Relaxed point defects in InGe2Te3 (Immm)

Each is one defect in a periodic cell, named by the atoms that it adds and removes. Nearby atoms may have rearranged, and its site needn't be the most stable one. Unless it was free, the lattice is the bulk crystal's, which may come from another functional.

One interstitial H atom (Ge4HIn2Te6), relaxed in r2SCAN+rVV10 with the lattice free:
13
Lattice="-4.3305 -6.0702 0.2371 -4.3002 6.0497 -0.0862 10.8683 -14.9506 -6.4733" pbc="T T T"
Te 6.523 -12.073 -6.265
Te 6.453 -18.087 -6.021
Te 4.781 -9.141 -4.479
Ge 4.498 -11.93 -4.374
Ge 0.073 -12.024 -4.16
Te 0.085 -9.2 -3.944
H 3.207 -9.224 -2.908
Ge -2.044 -9.013 -2.155
Te 2.134 -6.276 -2.066
Te -2.151 -6.219 -1.962
Ge -2.332 -2.977 -1.974
In -4.284 -6.106 0.023
In -4.238 -0.081 -0.015

One Ge vacancy (Ge15In8Te24), relaxed in r2SCAN+rVV10:
47
Lattice="-8.4983 5.9821 0 16.9966 0 0 0 0 -12.8957" pbc="T T T"
In 0 0 -12.872
In 4.193 0 -12.765
In 12.804 0 -12.765
Te 6.414 0 -10.777
Te 10.582 0 -10.777
Te 2.1 0 -10.732
Te 14.897 0 -10.732
Ge -2.061 2.983 -10.713
Ge 2.061 2.983 -10.713
Ge 6.437 2.999 -10.713
Ge 10.56 2.999 -10.713
Te -4.249 2.991 -8.766
Te 0 3.003 -8.762
Te 4.249 2.991 -8.766
Te 8.498 2.979 -8.762
Ge 8.498 0 -8.632
Ge 4.238 0 -8.549
Ge 12.759 0 -8.549
Te 2.161 0 -6.568
Te 6.365 0 -6.565
Te 10.632 0 -6.565
Te 14.836 0 -6.568
In -2.099 2.987 -6.454
In 2.099 2.987 -6.454
In 6.399 2.995 -6.454
In 10.598 2.995 -6.454
Ge 4.13 0 -4.507
Ge 12.866 0 -4.507
Te -4.249 2.991 -4.311
Te 0 2.992 -4.31
Te 4.249 2.991 -4.311
Te 8.498 2.99 -4.31
Ge 0 0 -4.22
Ge 8.498 0 -4.188
Te 2.124 0 -2.299
Te 6.379 0 -2.255
Te 10.617 0 -2.255
Te 14.873 0 -2.299
Ge -2.156 3.008 -2.124
Ge 2.156 3.008 -2.124
Ge 6.342 2.974 -2.124
Ge 10.655 2.974 -2.124
In 8.498 0 -0.058
Te -4.249 2.991 -0.136
Te 0 2.992 -0.105
Te 4.249 2.991 -0.136
Te 8.498 2.99 -0.105
